Relaxed point defects in B4C (Cm)

Each is one defect in a periodic cell, named by the atoms that it adds and removes. Nearby atoms may have rearranged, and its site needn't be the most stable one. Unless it was free, the lattice is the bulk crystal's, which may come from another functional.

One interstitial Fe atom (B96C24Fe, charge +2, atomic moments summing to 3.6 μB), relaxed in r2SCAN:
121
Lattice="-4.8624 0 8.8414 -8.7529 -5.5945 -0.0006 8.7529 -5.5945 0.0006" pbc="T T T"
B 0.864 -9.733 0.516
B 0.867 -7.049 0.513
B 5.248 -6.956 0.527
B -3.461 -6.943 0.508
B -3.502 -4.232 0.526
B 0.831 -4.216 0.47
B 5.294 -4.245 0.507
B 0.836 -1.379 0.475
B -1.979 -9.288 1.342
B -1.978 -7.498 1.341
B -6.358 -6.372 1.334
B 2.396 -4.82 1.325
B -1.999 -3.698 1.348
B -1.998 -1.898 1.345
B -0.571 -10.259 1.43
B 3.813 -7.491 1.434
B -4.853 -7.423 1.434
B -0.571 -6.522 1.431
B 2.378 -6.546 1.357
B -0.594 -4.705 1.424
B -6.374 -4.644 1.354
B 3.902 -3.763 1.435
B -4.939 -3.695 1.436
Fe 2.128 -2.8 1.375
B -0.593 -0.886 1.429
B 0.932 -9.743 2.281
B -7.858 -6.952 2.309
B -3.394 -6.957 2.289
B 0.932 -7.037 2.278
B 5.321 -6.967 2.278
B -3.431 -4.22 2.277
B 0.892 -4.23 2.306
B 5.36 -4.231 2.287
B -2.527 -8.391 2.798
B -6.944 -5.55 2.81
B 1.809 -5.634 2.807
B -2.56 -2.796 2.795
B -4.308 -8.39 2.933
B -8.755 -5.561 2.914
B -0.003 -5.625 2.912
B -4.353 -2.796 2.91
C 1.067 -8.39 3.112
C -3.3 -5.591 3.105
C 5.454 -5.596 3.106
C 1.061 -2.795 3.126
B -0.268 -8.39 3.607
B -4.642 -5.572 3.593
B 4.11 -5.614 3.59
B -0.296 -2.797 3.574
C -1.61 -8.39 4.095
C -5.988 -5.586 4.081
C 2.764 -5.598 4.079
C -1.621 -2.795 4.094
B -6.801 -8.391 4.439
C -5.07 -8.389 4.396
C -9.462 -5.585 4.402
B -2.433 -5.596 4.425
C -0.709 -5.6 4.401
B -6.808 -2.797 4.423
C -5.078 -2.795 4.396
B -2.435 0 4.427
B 2.811 -6.956 4.947
B -5.937 -6.947 4.943
B -5.939 -4.23 4.948
B -1.563 -4.161 4.946
B 2.818 -4.239 4.942
B -1.562 -1.433 4.947
B -1.567 -9.75 4.954
B -1.564 -7.033 4.953
B -4.427 -9.295 5.762
B -4.427 -7.49 5.759
B -8.803 -6.491 5.764
B -0.054 -6.498 5.771
B -8.807 -4.692 5.768
B -0.05 -4.698 5.762
B -4.434 -3.699 5.763
B -4.435 -1.896 5.76
B -3.007 -10.278 5.856
B -7.384 -7.479 5.853
B 1.368 -7.481 5.854
B -3.006 -6.505 5.856
B -3.01 -4.683 5.855
B -7.384 -3.704 5.856
B 1.37 -3.707 5.854
B -3.009 -0.909 5.859
B -1.488 -9.76 6.698
B -5.865 -6.969 6.686
B -1.486 -7.022 6.696
B 2.882 -6.962 6.692
B -5.87 -4.223 6.692
B -1.489 -4.178 6.694
B 2.89 -4.218 6.685
B -1.489 -1.415 6.695
B -4.987 -8.391 7.201
B -9.369 -5.589 7.217
B -0.616 -5.597 7.217
B -5.015 -2.795 7.196
B -6.772 -8.391 7.316
B -11.165 -5.581 7.324
B -2.412 -5.61 7.322
B -6.795 -2.796 7.328
C -1.353 -8.391 7.523
C -5.738 -5.601 7.508
C 3.016 -5.586 7.51
C -1.315 -2.797 7.516
B -2.704 -2.801 7.816
B -2.701 -8.392 7.976
B -7.084 -5.579 7.97
B 1.67 -5.61 7.97
C -4.04 -8.391 8.489
C -8.414 -5.586 8.5
C 0.34 -5.601 8.5
C -4.019 -2.797 8.459
B -4.895 -11.154 8.833
B -9.187 -8.392 8.815
C -7.476 -8.39 8.812
C -11.895 -5.553 8.803
B -4.895 -5.63 8.83
C -3.144 -5.634 8.799
B -9.237 -2.798 8.839
C -7.508 -2.796 8.819

One interstitial Fe atom (B96C24Fe, charge +4, atomic moments summing to 1.9 μB), loosely relaxed in r2SCAN:
121
Lattice="-4.8624 0 8.8414 -8.7529 -5.5945 -0.0006 8.7529 -5.5945 0.0006" pbc="T T T"
B 0.799 -4.188 0.449
B 0.861 -9.736 0.516
B 0.866 -7.045 0.511
B 5.243 -6.957 0.525
B -3.47 -6.935 0.511
B 5.286 -4.257 0.51
B -3.508 -4.232 0.526
B 0.804 -1.403 0.456
B -1.988 -9.284 1.342
B -1.99 -7.5 1.341
B -6.383 -6.395 1.324
B 2.374 -4.799 1.316
B -2.01 -3.695 1.342
Fe 2.097 -2.804 1.337
B -2.01 -1.9 1.34
B -0.575 -10.27 1.442
B -4.847 -7.491 1.445
B 3.816 -7.486 1.441
B -0.572 -6.512 1.438
B 2.377 -6.531 1.36
B -6.376 -4.657 1.357
B -0.608 -4.697 1.428
B -4.939 -3.701 1.442
B 3.91 -3.699 1.446
B -0.608 -0.896 1.435
B 0.934 -9.747 2.288
B 0.936 -7.034 2.283
B 5.322 -6.968 2.284
B -3.398 -6.947 2.301
B -3.428 -4.22 2.284
B 0.868 -4.212 2.318
B 5.357 -4.243 2.298
B 0.871 -1.374 2.321
B -2.524 -8.392 2.812
B -6.946 -5.562 2.819
B 1.807 -5.625 2.816
B -2.553 -2.796 2.797
B -8.765 -5.552 2.928
B -0.014 -5.633 2.922
B -4.35 -2.797 2.92
B -4.295 -8.392 2.959
C 1.072 -8.39 3.107
C -3.301 -5.587 3.107
C 5.453 -5.601 3.11
C 1.145 -2.793 3.086
B -0.268 -2.795 3.463
B -0.261 -8.388 3.621
B -4.64 -5.57 3.609
B 4.111 -5.626 3.606
C -1.606 -8.39 4.102
C -5.991 -5.593 4.083
C 2.76 -5.594 4.082
C -1.567 -2.793 4.075
B -6.78 -8.392 4.442
C -5.057 -8.391 4.409
C -9.464 -5.588 4.407
B -2.433 -5.589 4.424
C -0.709 -5.593 4.405
B -6.808 -2.799 4.423
C -5.082 -2.797 4.397
B -2.436 -0.001 4.429
B 2.804 -6.953 4.945
B -5.933 -6.945 4.95
B -5.944 -4.234 4.947
B -1.551 -4.156 4.935
B 2.826 -4.242 4.947
B -1.553 -1.437 4.933
B -1.571 -9.75 4.959
B -1.567 -7.031 4.954
B -4.421 -9.298 5.769
B -4.421 -7.489 5.766
B -8.79 -6.485 5.762
B -0.055 -6.496 5.775
B -8.81 -4.688 5.774
B -0.046 -4.694 5.764
B -4.437 -3.701 5.756
B -4.436 -1.897 5.752
B -3.007 -10.283 5.862
B -7.383 -7.481 5.852
B 1.365 -7.483 5.857
B -3.007 -6.495 5.861
B -3.006 -4.671 5.85
B -7.383 -3.706 5.86
B 1.374 -3.714 5.853
B -3.006 -0.92 5.857
B -1.487 -9.758 6.701
B -5.861 -6.97 6.693
B -1.487 -7.019 6.699
B 2.88 -6.959 6.693
B -5.871 -4.227 6.692
B -1.488 -4.174 6.693
B 2.897 -4.221 6.689
B -1.485 -1.418 6.697
B -4.982 -8.395 7.207
B -9.373 -5.589 7.223
B -0.62 -5.594 7.221
B -5.016 -2.798 7.184
B -6.769 -8.394 7.317
B -11.167 -5.585 7.327
B -2.413 -5.602 7.321
B -6.795 -2.798 7.333
C -1.348 -8.389 7.52
C -5.746 -5.599 7.509
C 3.012 -5.591 7.512
C -1.278 -2.793 7.508
B -2.678 -2.789 7.763
B -2.698 -8.389 7.965
B -7.096 -5.574 7.97
B 1.66 -5.619 7.966
C -4.033 -8.394 8.5
C -8.425 -5.587 8.507
C 0.331 -5.602 8.504
C -3.988 -2.792 8.458
B -4.917 -11.15 8.837
B -9.167 -8.393 8.8
C -7.466 -8.391 8.813
B -0.49 -8.392 8.838
C -11.9 -5.563 8.803
B -4.912 -5.633 8.829
C -3.153 -5.621 8.794
C -7.512 -2.797 8.818

One interstitial Fe atom (B96C24Fe, atomic moments summing to 1.8 μB), loosely relaxed in r2SCAN:
121
Lattice="-4.8624 0 8.8414 -8.7529 -5.5945 -0.0006 8.7529 -5.5945 0.0006" pbc="T T T"
B 0.861 -9.745 0.514
B 0.864 -7.037 0.513
B 5.24 -6.956 0.523
B -3.466 -6.949 0.506
B -3.511 -4.232 0.521
B 0.792 -4.177 0.493
B 5.287 -4.24 0.508
B 0.794 -1.416 0.494
B -1.977 -9.288 1.346
B -1.976 -7.496 1.343
B 2.373 -6.519 1.345
B -6.367 -6.416 1.325
B 2.383 -4.773 1.323
B -6.381 -4.671 1.344
B -2.013 -3.7 1.347
B -2.013 -1.896 1.345
B -0.577 -10.265 1.431
B -4.853 -7.461 1.415
B 3.8 -7.488 1.428
B -0.575 -6.517 1.433
B -0.61 -4.709 1.435
B -4.953 -3.699 1.429
B 3.899 -3.723 1.417
Fe 2.107 -2.796 1.355
B -0.61 -0.883 1.436
B 0.934 -9.751 2.272
B -3.404 -6.957 2.279
B 0.936 -7.031 2.271
B 5.308 -6.97 2.274
B -3.443 -4.219 2.272
B 0.879 -4.216 2.308
B 5.348 -4.23 2.279
B 0.878 -1.378 2.308
B -2.528 -8.391 2.793
B -6.952 -5.565 2.795
B 1.802 -5.622 2.795
B -2.571 -2.796 2.792
B -4.304 -8.39 2.914
B -8.753 -5.57 2.912
B 0 -5.62 2.912
B -4.363 -2.797 2.903
C 1.074 -8.391 3.1
C -3.296 -5.589 3.103
C 5.456 -5.599 3.104
C 1.062 -2.797 3.147
B -0.264 -8.392 3.585
B -4.643 -5.587 3.569
B 4.109 -5.599 3.571
B -0.287 -2.797 3.579
C -1.601 -8.391 4.091
C -5.986 -5.59 4.071
C 2.766 -5.595 4.072
C -1.625 -2.796 4.082
B -6.802 -8.392 4.443
C -5.063 -8.389 4.39
B 1.945 -8.391 4.417
C -9.456 -5.583 4.399
B -2.43 -5.59 4.426
C -0.705 -5.603 4.398
C -5.079 -2.795 4.392
B -2.429 -0.005 4.425
B -1.561 -9.752 4.949
B -5.931 -6.951 4.938
B -1.558 -7.031 4.948
B 2.816 -6.955 4.942
B -5.934 -4.23 4.94
B -1.56 -4.155 4.95
B 2.824 -4.236 4.939
B -1.558 -1.438 4.95
B -3.001 -10.284 5.847
B -4.418 -9.294 5.755
B -4.417 -7.491 5.753
B 1.369 -7.483 5.846
B -8.805 -6.495 5.767
B -3 -6.499 5.85
B -0.053 -6.496 5.766
B -8.806 -4.694 5.764
B -0.052 -4.695 5.765
B -7.383 -3.704 5.846
B -4.425 -3.697 5.763
B -4.426 -1.898 5.761
B -7.374 -7.481 5.856
B -3.002 -4.679 5.854
B 1.38 -3.705 5.859
B -3.002 -0.913 5.855
B -1.49 -9.768 6.694
B -5.854 -6.968 6.683
B -1.489 -7.014 6.693
B 2.885 -6.968 6.686
B -5.867 -4.218 6.685
B -1.485 -4.155 6.697
B 2.9 -4.218 6.683
B -1.484 -1.438 6.696
B -4.972 -8.39 7.195
B -9.371 -5.597 7.208
B -0.617 -5.59 7.208
B -4.994 -2.796 7.195
B -6.752 -8.391 7.32
B -11.17 -5.598 7.316
B -2.416 -5.59 7.318
B -6.79 -2.797 7.317
C -1.357 -8.391 7.515
C -5.739 -5.599 7.506
C 3.014 -5.588 7.506
C -1.325 -2.796 7.505
B -2.701 -8.39 7.982
B -7.083 -5.582 7.971
B 1.67 -5.606 7.972
B -2.583 -2.795 8.265
C -4.038 -8.39 8.494
C -8.413 -5.584 8.494
C 0.34 -5.602 8.495
C -4.064 -2.795 8.464
B -9.143 -8.392 8.778
C -7.444 -8.391 8.81
B -0.492 -8.392 8.836
C -11.909 -5.566 8.801
B -4.895 -5.613 8.837
C -3.155 -5.621 8.802
B 3.858 -5.576 8.837
C -7.512 -2.795 8.814

One interstitial Fe atom (B96C24Fe, charge -2), loosely relaxed in r2SCAN:
121
Lattice="-4.8624 0 8.8414 -8.7529 -5.5945 -0.0006 8.7529 -5.5945 0.0006" pbc="T T T"
C -2.625 -8.392 0
B 4.126 -2.799 0.139
B 0.851 -9.743 0.511
B -3.49 -6.986 0.51
B 0.856 -7.039 0.511
B 5.253 -6.951 0.512
B -3.496 -4.238 0.509
B 5.265 -4.202 0.514
B 0.846 -4.099 0.502
B 0.849 -1.492 0.504
B -1.969 -9.275 1.327
B -1.972 -7.503 1.327
B -1.996 -3.694 1.315
B -1.997 -1.9 1.313
B -0.585 -10.281 1.411
B 3.811 -7.49 1.435
B 2.342 -6.561 1.353
B -0.584 -6.5 1.413
B -6.355 -6.357 1.364
B 2.396 -4.832 1.365
B -0.584 -4.684 1.418
B -6.412 -4.63 1.351
B -4.941 -3.698 1.435
B -0.583 -0.908 1.419
Fe 2.386 -2.801 1.481
B -4.869 -7.139 1.576
B 3.887 -4.055 1.59
B -3.329 -9.86 2.301
B 0.902 -9.746 2.264
B 0.904 -7.036 2.263
B 5.338 -6.959 2.265
B -3.337 -6.923 2.299
B -3.413 -4.226 2.262
B 0.919 -4.193 2.279
B 0.921 -1.4 2.28
B -2.537 -8.39 2.798
B -6.999 -5.551 2.816
B 1.752 -5.637 2.817
B -2.545 -2.796 2.773
B -4.388 -8.391 2.895
B -8.761 -5.581 2.903
B -0.008 -5.609 2.904
B -4.33 -2.797 2.89
C 1.058 -8.392 3.093
C -3.226 -5.567 3.107
C 5.529 -5.619 3.108
B 4.084 -5.349 3.148
C 1.115 -2.796 3.13
B -4.665 -5.832 3.162
B -0.243 -2.801 3.545
B -0.274 -8.394 3.586
C -5.925 -5.615 3.989
C 2.828 -5.571 3.988
C -1.604 -8.392 4.102
C -1.584 -2.797 4.066
C -5.053 -8.388 4.414
C -9.459 -5.594 4.401
B -2.44 -5.57 4.438
C -0.708 -5.593 4.4
B -6.777 -2.796 4.382
C -5.052 -2.793 4.357
B -2.44 -0.026 4.437
B -6.782 -8.392 4.451
B -1.556 -7.022 4.949
B -5.915 -6.936 4.917
B 2.871 -6.923 4.871
B -5.879 -4.262 4.87
B 2.84 -4.252 4.915
B -1.559 -9.761 4.951
B -1.546 -4.149 4.958
B -1.546 -1.446 4.957
B -4.41 -3.697 5.734
B -4.411 -1.9 5.73
B -4.416 -9.297 5.765
B -7.366 -7.476 5.849
B -4.415 -7.488 5.763
B 1.398 -7.471 5.796
B -8.8 -6.501 5.77
B -0.039 -6.49 5.752
B -8.793 -4.7 5.75
B -0.045 -4.689 5.769
B -7.356 -3.715 5.797
B -2.997 -10.291 5.851
B -2.996 -6.492 5.854
B -2.993 -4.672 5.858
B 1.387 -3.709 5.853
B -2.994 -0.919 5.859
B 2.9 -6.966 6.637
B -5.854 -4.222 6.637
B -1.478 -9.774 6.69
B -5.857 -6.961 6.68
B -1.476 -7.01 6.689
B 2.898 -4.227 6.679
B -1.484 -4.147 6.718
B -1.484 -1.447 6.716
B -4.996 -2.796 7.146
B -4.993 -8.391 7.197
B -9.354 -5.602 7.205
B -0.599 -5.587 7.206
B -6.787 -8.392 7.329
B -11.154 -5.597 7.319
B -2.399 -5.592 7.321
B -6.781 -2.797 7.263
C -1.362 -8.392 7.514
C -5.723 -5.583 7.502
C 3.03 -5.607 7.5
C -1.389 -2.795 7.537
B -2.71 -8.391 7.976
B -7.063 -5.589 7.988
B 1.691 -5.605 7.989
C -4.112 -2.794 8.417
B -2.617 -2.796 8.392
C -4.05 -8.39 8.486
C -8.398 -5.597 8.492
C 0.357 -5.59 8.493
B -0.485 -8.392 8.834
C -11.89 -5.558 8.804
B -4.854 -5.585 8.828
C -3.137 -5.627 8.804
C -7.505 -2.795 8.78
B -4.855 -0.009 8.828

One interstitial Fe atom (B96C24Fe, charge -4), loosely relaxed in r2SCAN:
121
Lattice="-4.8624 0 8.8414 -8.7529 -5.5945 -0.0006 8.7529 -5.5945 0.0006" pbc="T T T"
C -2.696 -8.389 0.002
B 4.364 -8.393 0.008
B 4.139 -2.802 0.178
B 0.831 -9.742 0.514
B -3.48 -6.967 0.539
B 0.84 -7.036 0.516
B 5.235 -6.953 0.523
B -3.509 -4.235 0.521
B 5.284 -4.223 0.543
B 0.808 -4.116 0.505
B 0.786 -1.447 0.489
B -1.976 -9.281 1.34
B -1.981 -7.493 1.343
B -6.43 -6.373 1.316
B 2.355 -4.826 1.34
B -6.428 -4.635 1.344
B -2.008 -3.695 1.32
B -2.013 -1.896 1.314
B -0.605 -10.269 1.412
B 3.797 -7.492 1.445
B 2.328 -6.559 1.355
B -0.6 -6.504 1.417
B -0.6 -4.689 1.422
B -4.954 -3.704 1.444
B -0.612 -0.891 1.423
B -4.873 -7 1.627
B 3.9 -4.18 1.636
Fe 2.542 -2.814 1.559
B 0.931 -1.396 2.244
B -3.305 -9.875 2.329
B 0.892 -9.751 2.269
B 0.894 -7.033 2.271
B 5.335 -6.953 2.277
B -3.315 -6.911 2.328
B -3.414 -4.241 2.278
B 0.932 -4.192 2.261
B -2.521 -8.392 2.792
B -7.007 -5.552 2.806
B 1.748 -5.639 2.819
B -2.548 -2.797 2.775
B -4.382 -8.388 2.909
B -8.773 -5.577 2.903
B -0.013 -5.609 2.911
B -4.337 -2.799 2.894
C 1.058 -8.392 3.097
B -4.671 -5.887 3.05
C -3.204 -5.559 3.121
C 5.55 -5.633 3.122
B 4.085 -5.312 3.059
C 1.111 -2.786 3.107
B -0.233 -2.814 3.549
B -0.275 -8.4 3.588
C -5.913 -5.628 3.972
C 2.844 -5.565 3.979
C -1.6 -8.393 4.115
C -1.578 -2.798 4.072
B -6.794 -8.384 4.444
C -5.054 -8.386 4.425
C -9.467 -5.594 4.412
C -0.708 -5.594 4.415
B -6.777 -2.8 4.388
C -5.053 -2.797 4.363
B -2.449 -5.565 4.452
B -2.45 -0.034 4.451
B -5.924 -6.931 4.912
B 2.876 -6.916 4.865
B -5.875 -4.278 4.865
B 2.828 -4.252 4.916
B -1.569 -9.762 4.963
B -1.559 -7.019 4.959
B -1.552 -4.147 4.973
B -1.547 -1.448 4.971
B -4.415 -3.7 5.742
B -4.413 -1.902 5.738
B -4.44 -9.299 5.771
B -4.432 -7.49 5.773
B 1.402 -7.471 5.802
B -8.809 -6.5 5.783
B -0.041 -6.488 5.768
B -8.802 -4.699 5.762
B -0.054 -4.688 5.78
B -7.355 -3.715 5.804
B 1.372 -3.706 5.84
B -3.012 -10.293 5.858
B -7.379 -7.477 5.851
B -3.005 -6.493 5.864
B -2.997 -4.671 5.867
B -2.998 -0.924 5.872
B 2.899 -6.964 6.643
B -5.854 -4.224 6.642
B -1.494 -9.773 6.702
B -5.879 -6.962 6.681
B -1.484 -7.008 6.701
B 2.864 -4.222 6.685
B -1.494 -4.141 6.738
B -1.491 -1.451 6.738
B -5.021 -8.391 7.203
B -9.365 -5.599 7.22
B -0.606 -5.584 7.222
B -4.981 -2.796 7.16
B -6.829 -8.396 7.331
B -11.171 -5.6 7.326
B -2.412 -5.588 7.328
B -6.777 -2.796 7.269
C -1.379 -8.39 7.53
C -5.746 -5.584 7.5
C 2.992 -5.6 7.494
C -1.398 -2.794 7.571
B -2.726 -8.391 8.01
B -7.069 -5.601 8.039
B 1.684 -5.577 8.069
C -4.077 -8.389 8.487
C -8.414 -5.585 8.502
C 0.332 -5.602 8.51
C -4.107 -2.787 8.451
B -2.601 -2.793 8.479
C -11.921 -5.565 8.801
B -4.886 -5.59 8.833
C -3.157 -5.616 8.806
B 3.845 -5.59 8.827
C -7.505 -2.798 8.789

One interstitial Fe atom (B96C24Fe, charge -3, atomic moments summing to 0.7 μB), loosely relaxed in r2SCAN:
121
Lattice="-4.8624 0 8.8414 -8.7529 -5.5945 -0.0006 8.7529 -5.5945 0.0006" pbc="T T T"
C -2.655 -8.391 -0.001
B 4.126 -2.801 0.164
B 0.844 -9.742 0.509
B -3.479 -6.979 0.521
B 0.85 -7.037 0.51
B 5.249 -6.952 0.513
B -3.499 -4.237 0.511
B 5.28 -4.211 0.525
B 0.832 -4.104 0.502
B 0.827 -1.472 0.496
B -1.969 -9.279 1.331
B -1.972 -7.498 1.331
B -6.39 -6.361 1.334
B 2.379 -4.833 1.347
B -6.418 -4.63 1.344
B -1.999 -3.695 1.312
B -2 -1.9 1.309
B -0.591 -10.276 1.409
B 3.809 -7.49 1.437
B 2.337 -6.562 1.35
B -0.59 -6.5 1.412
B -0.588 -4.685 1.416
B -4.944 -3.7 1.436
B -0.592 -0.902 1.418
Fe 2.464 -2.81 1.517
B -4.866 -7.057 1.606
B 3.899 -4.126 1.614
B -3.31 -9.869 2.311
B 0.899 -9.748 2.263
B 0.901 -7.034 2.264
B 5.342 -6.955 2.267
B -3.318 -6.914 2.31
B -3.409 -4.235 2.266
B 0.925 -4.194 2.269
B 0.925 -1.395 2.263
B -2.524 -8.391 2.79
B -6.999 -5.55 2.809
B 1.754 -5.639 2.815
B -2.543 -2.797 2.77
B -4.388 -8.39 2.896
B -8.762 -5.578 2.902
B -0.006 -5.609 2.905
B -4.329 -2.798 2.888
C 1.06 -8.391 3.091
B -4.663 -5.871 3.081
C -3.207 -5.562 3.112
C 5.545 -5.625 3.112
B 4.089 -5.322 3.083
C 1.116 -2.791 3.117
B -0.236 -2.806 3.542
B -0.272 -8.396 3.584
C -5.909 -5.623 3.972
C 2.844 -5.567 3.976
C -1.599 -8.392 4.106
C -1.578 -2.797 4.065
B -6.784 -8.388 4.446
C -5.051 -8.388 4.415
C -9.459 -5.594 4.404
B -2.44 -5.568 4.442
C -0.703 -5.592 4.406
B -6.773 -2.799 4.38
C -5.048 -2.795 4.356
B -2.441 -0.032 4.441
B -5.916 -6.933 4.909
B 2.878 -6.918 4.862
B -5.869 -4.272 4.861
B 2.838 -4.253 4.911
B -1.561 -9.762 4.953
B -1.553 -7.02 4.95
B -1.545 -4.148 4.963
B -1.541 -1.448 4.962
B -4.407 -3.698 5.734
B -4.408 -1.9 5.729
B -4.424 -9.297 5.764
B -7.369 -7.477 5.847
B -4.421 -7.488 5.763
B 1.404 -7.472 5.794
B -8.8 -6.5 5.774
B -0.035 -6.489 5.756
B -8.793 -4.699 5.752
B -0.045 -4.688 5.772
B -7.349 -3.717 5.796
B 1.385 -3.709 5.845
B -3.001 -10.292 5.851
B -2.996 -6.493 5.855
B -2.991 -4.673 5.859
B -2.991 -0.922 5.863
B 2.903 -6.965 6.634
B -5.848 -4.223 6.635
B -1.482 -9.773 6.692
B -5.865 -6.962 6.677
B -1.475 -7.01 6.691
B 2.886 -4.225 6.678
B -1.485 -4.145 6.726
B -1.482 -1.449 6.726
B -4.985 -2.795 7.148
B -5.003 -8.39 7.197
B -9.355 -5.599 7.209
B -0.599 -5.586 7.21
B -6.804 -8.394 7.328
B -11.159 -5.598 7.319
B -2.402 -5.592 7.321
B -6.774 -2.797 7.261
C -1.367 -8.391 7.519
C -5.731 -5.583 7.497
C 3.015 -5.605 7.493
C -1.389 -2.796 7.553
B -2.715 -8.391 7.99
B -7.063 -5.596 8.008
B 1.688 -5.593 8.016
C -4.106 -2.791 8.429
B -2.606 -2.797 8.43
C -4.06 -8.39 8.484
C -8.403 -5.593 8.493
C 0.349 -5.595 8.498
B -0.488 -8.392 8.838
C -11.907 -5.564 8.798
B -4.867 -5.586 8.827
C -3.146 -5.622 8.8
B 3.874 -5.596 8.825
C -7.503 -2.796 8.779

One interstitial Fe atom (B96C24Fe, charge -1, atomic moments summing to 1 μB), loosely relaxed in r2SCAN:
121
Lattice="-4.8624 0 8.8414 -8.7529 -5.5945 -0.0006 8.7529 -5.5945 0.0006" pbc="T T T"
B 0.862 -9.741 0.51
B -3.477 -6.96 0.496
B 0.866 -7.042 0.512
B 5.248 -6.954 0.516
B -3.502 -4.235 0.515
B 0.825 -4.166 0.498
B 5.28 -4.23 0.497
B 0.827 -1.423 0.499
B -1.98 -9.289 1.339
B -1.981 -7.494 1.337
B 2.374 -6.532 1.345
B -6.319 -6.386 1.329
B 2.438 -4.804 1.329
B -6.377 -4.66 1.342
B -1.999 -3.701 1.334
B -1.999 -1.895 1.332
B -0.578 -10.269 1.424
B 3.808 -7.492 1.427
B -4.886 -7.366 1.415
B -0.578 -6.511 1.425
B -0.591 -4.705 1.427
B 3.868 -3.828 1.418
B -4.944 -3.695 1.428
Fe 2.136 -2.799 1.353
B -0.591 -0.887 1.429
B 0.93 -9.745 2.261
B -3.41 -6.961 2.27
B 0.931 -7.037 2.262
B 5.323 -6.967 2.265
B -3.429 -4.221 2.264
B 0.907 -4.205 2.289
B 5.346 -4.229 2.271
B 0.909 -1.387 2.287
B -2.536 -8.391 2.779
B -6.964 -5.559 2.792
B 1.788 -5.628 2.794
B -2.556 -2.796 2.784
B -4.338 -8.391 2.884
B -8.741 -5.57 2.906
B 0.012 -5.618 2.906
B -4.346 -2.797 2.897
C 1.076 -8.392 3.1
C -3.28 -5.59 3.098
C 5.477 -5.6 3.099
C 1.085 -2.796 3.138
B -4.644 -5.611 3.515
B 4.109 -5.567 3.5
B -0.268 -8.394 3.564
B -0.267 -2.799 3.552
C -1.602 -8.392 4.079
C -5.977 -5.589 4.057
C 2.779 -5.596 4.055
C -1.604 -2.797 4.072
B -6.796 -8.391 4.439
C -5.061 -8.389 4.383
C -9.451 -5.582 4.39
B -2.423 -5.589 4.421
C -0.698 -5.604 4.39
B -6.798 -2.796 4.408
C -5.067 -2.796 4.384
B -2.423 -0.007 4.422
B -1.555 -9.75 4.94
B -1.552 -7.032 4.938
B 2.833 -6.953 4.928
B -5.923 -6.95 4.93
B -5.92 -4.232 4.93
B -1.55 -4.155 4.943
B 2.831 -4.237 4.929
B -1.548 -1.44 4.943
B -4.413 -9.294 5.748
B -4.411 -7.492 5.746
B -2.993 -10.283 5.842
B 1.383 -7.481 5.835
B -8.798 -6.493 5.758
B -2.992 -6.5 5.843
B -0.044 -6.498 5.756
B -8.797 -4.693 5.753
B -2.991 -4.681 5.849
B -0.044 -4.699 5.758
B -7.371 -3.704 5.837
B -4.414 -3.698 5.758
B -4.413 -1.899 5.754
B -7.367 -7.479 5.851
B 1.386 -3.706 5.852
B -2.992 -0.911 5.851
B -1.481 -9.767 6.685
B -5.848 -6.968 6.677
B -1.48 -7.017 6.684
B 2.898 -6.967 6.676
B -5.856 -4.218 6.678
B -1.476 -4.156 6.692
B 2.905 -4.219 6.676
B -1.475 -1.439 6.69
B -4.97 -8.391 7.188
B -9.36 -5.595 7.199
B -0.607 -5.594 7.199
B -4.98 -2.795 7.192
B -6.754 -8.391 7.318
B -11.16 -5.593 7.312
B -2.406 -5.597 7.314
B -6.778 -2.796 7.306
C -1.354 -8.392 7.512
C -5.726 -5.598 7.502
C 3.027 -5.589 7.501
C -1.325 -2.797 7.489
B -2.698 -8.388 7.983
B -7.069 -5.585 7.974
B 1.685 -5.605 7.973
B -2.563 -2.795 8.291
C -4.037 -8.39 8.485
C -8.402 -5.585 8.485
C 0.352 -5.603 8.485
C -4.051 -2.795 8.458
B -4.871 -11.175 8.83
B -9.196 -8.394 8.801
C -7.452 -8.392 8.806
C -11.905 -5.562 8.792
B -4.868 -5.606 8.83
C -3.148 -5.627 8.794
B -9.236 -2.798 8.832
C -7.505 -2.796 8.804
